Relaxed structures: Fm-3m LiF(100) on Fm-3m MgS(100)

9 cells of LiF(100) on 5 of MgS(100), with [01-1] along [01-3]; the film is strained by −2.6% and −2.6% in the plane and +2.1% along its normal. The learned potential PET-MAD placed the film on the substrate, for up to three pairs of terminations. DFT then relaxed up to 6 Å on each side of the interface, with the rest of the substrate held and the rest of the film rigid, and the same atoms of each slab alone.

The interface (81 F, 81 Li, 35 Mg and 35 S atoms), relaxed in r2SCAN+rVV10:
232
Lattice="3.6629 7.3259 0 -7.3259 3.6629 0 0 0 48" pbc="T T F"
S -1.833 1.828 6.642
S -5.496 5.491 6.642
S -1.833 5.491 6.642
S 1.83 5.491 6.642
S -1.833 9.153 6.642
Mg -3.666 3.662 6.826
Mg -0.003 3.662 6.826
Mg -3.666 7.325 6.826
Mg -0.003 7.325 6.826
Mg 3.66 7.325 6.826
Mg -1.832 1.831 9.254
S -3.664 3.66 9.334
S -0.001 3.66 9.334
Mg -5.495 5.494 9.254
Mg -1.832 5.494 9.254
Mg 1.831 5.494 9.254
S -3.664 7.323 9.334
S -0.001 7.323 9.334
Mg -1.832 9.156 9.254
S -3.664 10.986 9.334
Mg 0 0 11.898
S -1.832 1.831 11.898
Mg -3.663 3.663 11.898
Mg 0 3.663 11.898
S -5.494 5.494 11.898
S -1.832 5.494 11.898
S 1.831 5.494 11.898
Mg -3.663 7.326 11.898
Mg 0 7.326 11.898
S -1.832 9.157 11.898
S 0 0 14.488
Mg -1.832 1.831 14.488
S -3.663 3.663 14.488
S 0 3.663 14.488
Mg -5.494 5.494 14.488
Mg -1.832 5.494 14.488
Mg 1.831 5.494 14.488
S -3.663 7.326 14.488
S 0 7.326 14.488
Mg -1.832 9.157 14.488
Mg 0 0 17.078
S -1.832 1.831 17.078
Mg -3.663 3.663 17.078
Mg 0 3.663 17.078
S -5.494 5.494 17.078
S -1.832 5.494 17.078
S 1.831 5.494 17.078
Mg -3.663 7.326 17.078
Mg 0 7.326 17.078
S -1.832 9.157 17.078
S -3.671 3.647 19.625
S -0.007 3.658 19.619
S -0.008 7.316 19.632
Mg -1.818 1.809 19.688
Mg -5.503 5.485 19.727
Mg -1.858 5.494 19.69
Mg 1.858 5.485 19.722
S -3.672 7.309 19.734
S 3.658 7.321 19.733
Mg -1.874 9.147 19.723
Mg 0.009 3.621 22.069
Mg -3.699 3.67 22.078
Mg -0.008 7.316 22.083
S -1.862 1.862 22.317
S -1.82 5.423 22.318
S 1.756 5.467 22.331
S -1.787 9.145 22.34
S -5.511 5.478 22.37
Mg -3.604 7.297 22.437
Mg 3.575 7.292 22.445
F 3.215 7.229 24.511
F -3.308 7.256 24.511
Li -1.316 1.762 24.9
Li -2.483 5.329 24.921
Li -3.738 9.059 25.138
Li 1.108 6.534 25.215
Li -5.032 6.571 25.164
Li -1.285 7.861 25.23
F 0.493 2.343 25.32
F -1.911 3.542 25.299
Li -6.104 4.179 25.263
F -4.298 4.752 25.3
F -0.731 6.021 25.314
F 0.573 8.37 25.272
Li -3.726 2.896 25.41
Li -0.097 4.174 25.439
F 1.753 4.782 25.39
F -1.906 9.629 25.416
Li 0.513 2.308 27.286
Li -1.913 3.534 27.295
F -6.208 4.146 27.305
Li -4.328 4.774 27.281
Li 1.765 4.756 27.311
Li -0.716 5.992 27.302
F -4.939 6.593 27.309
F 1.172 6.599 27.31
F -1.332 7.8 27.314
Li 0.556 8.406 27.289
F -3.745 9.034 27.299
Li -1.921 9.639 27.325
F -1.295 1.676 27.361
F -3.734 2.916 27.351
F -0.087 4.157 27.36
F -2.53 5.397 27.363
Li -3.142 7.191 27.486
Li 2.975 7.209 27.49
Li -1.31 1.718 29.361
F 0.531 2.311 29.367
Li -3.741 2.923 29.351
F -1.914 3.534 29.376
Li -0.086 4.145 29.353
Li -6.171 4.154 29.369
F -4.359 4.757 29.366
F 1.756 4.758 29.363
Li -2.52 5.351 29.361
F -0.692 5.983 29.369
Li -4.982 6.579 29.363
Li 1.124 6.583 29.369
F -3.138 7.205 29.389
F 2.974 7.191 29.389
Li -1.289 7.811 29.37
F 0.527 8.412 29.368
Li -3.747 9.028 29.398
F -1.92 9.639 29.362
F -1.303 1.703 31.397
Li 0.528 2.314 31.397
F -3.745 2.924 31.397
Li -1.914 3.535 31.397
F -6.187 4.145 31.397
F -0.082 4.145 31.397
Li -4.356 4.756 31.397
Li 1.749 4.756 31.397
F -2.524 5.366 31.397
Li -0.693 5.977 31.397
F -4.966 6.587 31.397
F 1.139 6.587 31.397
Li -3.135 7.198 31.397
Li 2.97 7.198 31.397
F -1.303 7.808 31.397
Li 0.528 8.419 31.397
F -3.745 9.029 31.397
Li -1.914 9.64 31.397
Li -1.303 1.703 33.422
F 0.528 2.314 33.422
Li -3.745 2.924 33.422
F -1.914 3.535 33.422
Li -6.187 4.145 33.422
Li -0.082 4.145 33.422
F -4.356 4.756 33.422
F 1.749 4.756 33.422
Li -2.524 5.366 33.422
F -0.693 5.977 33.422
Li -4.966 6.587 33.422
Li 1.139 6.587 33.422
F -3.135 7.198 33.422
F 2.97 7.198 33.422
Li -1.303 7.808 33.422
F 0.528 8.419 33.422
Li -3.745 9.029 33.422
F -1.914 9.64 33.422
F -1.303 1.703 35.448
Li 0.528 2.314 35.448
F -3.745 2.924 35.448
Li -1.914 3.535 35.448
F -6.187 4.145 35.448
F -0.082 4.145 35.448
Li -4.356 4.756 35.448
Li 1.749 4.756 35.448
F -2.524 5.366 35.448
Li -0.693 5.977 35.448
F -4.966 6.587 35.448
F 1.139 6.587 35.448
Li -3.135 7.198 35.448
Li 2.97 7.198 35.448
F -1.303 7.808 35.448
Li 0.528 8.419 35.448
F -3.745 9.029 35.448
Li -1.914 9.64 35.448
Li -1.303 1.703 37.473
F 0.528 2.314 37.473
Li -3.745 2.924 37.473
F -1.914 3.535 37.473
Li -6.187 4.145 37.473
Li -0.082 4.145 37.473
F -4.356 4.756 37.473
F 1.749 4.756 37.473
Li -2.524 5.366 37.473
F -0.693 5.977 37.473
Li -4.966 6.587 37.473
Li 1.139 6.587 37.473
F -3.135 7.198 37.473
F 2.97 7.198 37.473
Li -1.303 7.808 37.473
F 0.528 8.419 37.473
Li -3.745 9.029 37.473
F -1.914 9.64 37.473
F -1.3 1.704 39.505
Li 0.532 2.314 39.511
F -3.742 2.925 39.505
Li -1.91 3.535 39.511
F -6.184 4.146 39.505
F -0.079 4.146 39.505
Li -4.352 4.756 39.511
Li 1.753 4.756 39.511
F -2.521 5.367 39.505
Li -0.689 5.977 39.511
F -4.963 6.588 39.505
F 1.142 6.588 39.505
Li -3.131 7.198 39.511
Li 2.974 7.198 39.511
F -1.3 7.809 39.505
Li 0.532 8.419 39.511
F -3.742 9.03 39.505
Li -1.91 9.64 39.511
Li -1.3 1.702 41.484
Li -3.742 2.923 41.484
Li -6.184 4.144 41.484
Li -0.079 4.144 41.484
Li -2.521 5.365 41.484
Li -4.963 6.586 41.484
Li 1.141 6.586 41.484
Li -1.301 7.807 41.484
Li -3.742 9.028 41.484
F 0.532 2.315 41.566
F -1.91 3.536 41.566
F -4.352 4.757 41.566
F 1.753 4.757 41.566
F -0.689 5.978 41.566
F -3.131 7.199 41.566
F 2.974 7.199 41.566
F 0.532 8.42 41.566
F -1.91 9.641 41.566

The strained slab of Fm-3m LiF(100) alone (81 F and 81 Li atoms), relaxed in r2SCAN+rVV10:
162
Lattice="3.6629 7.3259 0 -7.3259 3.6629 0 0 0 30.24" pbc="T T F"
F 0.452 1.946 6.993
F -1.99 3.167 6.993
F -4.432 4.388 6.993
F 1.673 4.388 6.993
F -0.769 5.609 6.994
F -3.211 6.83 6.994
F 2.894 6.83 6.993
F 0.453 8.051 6.993
F -1.989 9.272 6.994
Li -1.379 1.335 7.051
Li -3.821 2.557 7.052
Li -6.263 3.777 7.052
Li -0.158 3.777 7.053
Li -2.601 4.999 7.052
Li -5.043 6.22 7.052
Li 1.063 6.218 7.052
Li -1.379 7.441 7.052
Li -3.822 8.66 7.054
F -1.38 1.336 9.041
Li 0.452 1.946 9.03
F -3.822 2.557 9.041
Li -1.99 3.167 9.029
F -6.264 3.778 9.041
F -0.159 3.778 9.041
Li -4.433 4.388 9.029
Li 1.672 4.388 9.033
F -2.601 4.999 9.041
Li -0.769 5.609 9.028
F -5.043 6.22 9.041
F 1.062 6.22 9.041
Li -3.212 6.83 9.029
Li 2.893 6.831 9.028
F -1.38 7.441 9.041
Li 0.451 8.051 9.03
F -3.822 8.662 9.041
Li -1.99 9.272 9.029
Li -1.381 1.336 11.068
F 0.451 1.947 11.068
Li -3.823 2.557 11.068
F -1.991 3.168 11.068
Li -6.265 3.777 11.068
Li -0.161 3.778 11.067
F -4.433 4.389 11.068
F 1.672 4.389 11.068
Li -2.602 4.999 11.067
F -0.77 5.61 11.068
Li -5.044 6.218 11.071
Li 1.061 6.22 11.069
F -3.212 6.831 11.068
F 2.893 6.831 11.068
Li -1.382 7.441 11.068
F 0.451 8.052 11.068
Li -3.823 8.662 11.068
F -1.991 9.273 11.068
F -1.382 1.337 13.095
Li 0.45 1.947 13.095
F -3.824 2.558 13.095
Li -1.992 3.168 13.095
F -6.266 3.779 13.095
F -0.161 3.779 13.095
Li -4.434 4.389 13.095
Li 1.671 4.389 13.095
F -2.603 5 13.095
Li -0.771 5.61 13.095
F -5.045 6.221 13.095
F 1.06 6.221 13.095
Li -3.213 6.831 13.095
Li 2.892 6.831 13.095
F -1.382 7.442 13.095
Li 0.45 8.052 13.095
F -3.824 8.663 13.095
Li -1.992 9.273 13.095
Li -1.382 1.337 15.12
F 0.45 1.947 15.12
Li -3.824 2.558 15.12
F -1.992 3.168 15.12
Li -6.266 3.779 15.12
Li -0.161 3.779 15.12
F -4.434 4.389 15.12
F 1.671 4.389 15.12
Li -2.603 5 15.12
F -0.771 5.61 15.12
Li -5.045 6.221 15.12
Li 1.06 6.221 15.12
F -3.213 6.831 15.12
F 2.892 6.831 15.12
Li -1.382 7.442 15.12
F 0.45 8.052 15.12
Li -3.824 8.663 15.12
F -1.992 9.273 15.12
F -1.382 1.337 17.145
Li 0.45 1.947 17.145
F -3.824 2.558 17.145
Li -1.992 3.168 17.145
F -6.266 3.779 17.145
F -0.161 3.779 17.145
Li -4.434 4.389 17.145
Li 1.671 4.389 17.145
F -2.603 5 17.145
Li -0.771 5.61 17.145
F -5.045 6.221 17.145
F 1.06 6.221 17.145
Li -3.213 6.831 17.145
Li 2.892 6.831 17.145
F -1.382 7.442 17.145
Li 0.45 8.052 17.145
F -3.824 8.663 17.145
Li -1.992 9.273 17.145
Li -1.382 1.337 19.17
F 0.45 1.947 19.17
Li -3.824 2.558 19.17
F -1.992 3.168 19.17
Li -6.266 3.779 19.17
Li -0.161 3.779 19.17
F -4.434 4.389 19.17
F 1.671 4.389 19.17
Li -2.603 5 19.17
F -0.771 5.61 19.17
Li -5.045 6.221 19.17
Li 1.06 6.221 19.17
F -3.213 6.831 19.17
F 2.892 6.831 19.17
Li -1.382 7.442 19.17
F 0.45 8.052 19.17
Li -3.824 8.663 19.17
F -1.992 9.273 19.17
F -1.379 1.337 21.202
Li 0.453 1.948 21.208
F -3.821 2.558 21.202
Li -1.989 3.169 21.208
F -6.263 3.779 21.202
F -0.158 3.779 21.202
Li -4.431 4.39 21.208
Li 1.674 4.39 21.208
F -2.6 5 21.202
Li -0.768 5.611 21.208
F -5.042 6.221 21.202
F 1.063 6.221 21.202
Li -3.21 6.832 21.208
Li 2.895 6.832 21.208
F -1.379 7.442 21.202
Li 0.453 8.053 21.208
F -3.821 8.663 21.202
Li -1.989 9.274 21.208
Li -1.379 1.336 23.182
Li -3.821 2.557 23.182
Li -6.263 3.778 23.182
Li -0.158 3.778 23.182
Li -2.6 4.999 23.182
Li -5.042 6.22 23.182
Li 1.063 6.22 23.182
Li -1.379 7.441 23.182
Li -3.821 8.662 23.182
F 0.454 1.948 23.263
F -1.988 3.169 23.263
F -4.43 4.39 23.263
F 1.675 4.39 23.263
F -0.767 5.611 23.263
F -3.209 6.832 23.263
F 2.896 6.832 23.263
F 0.454 8.053 23.263
F -1.988 9.274 23.263
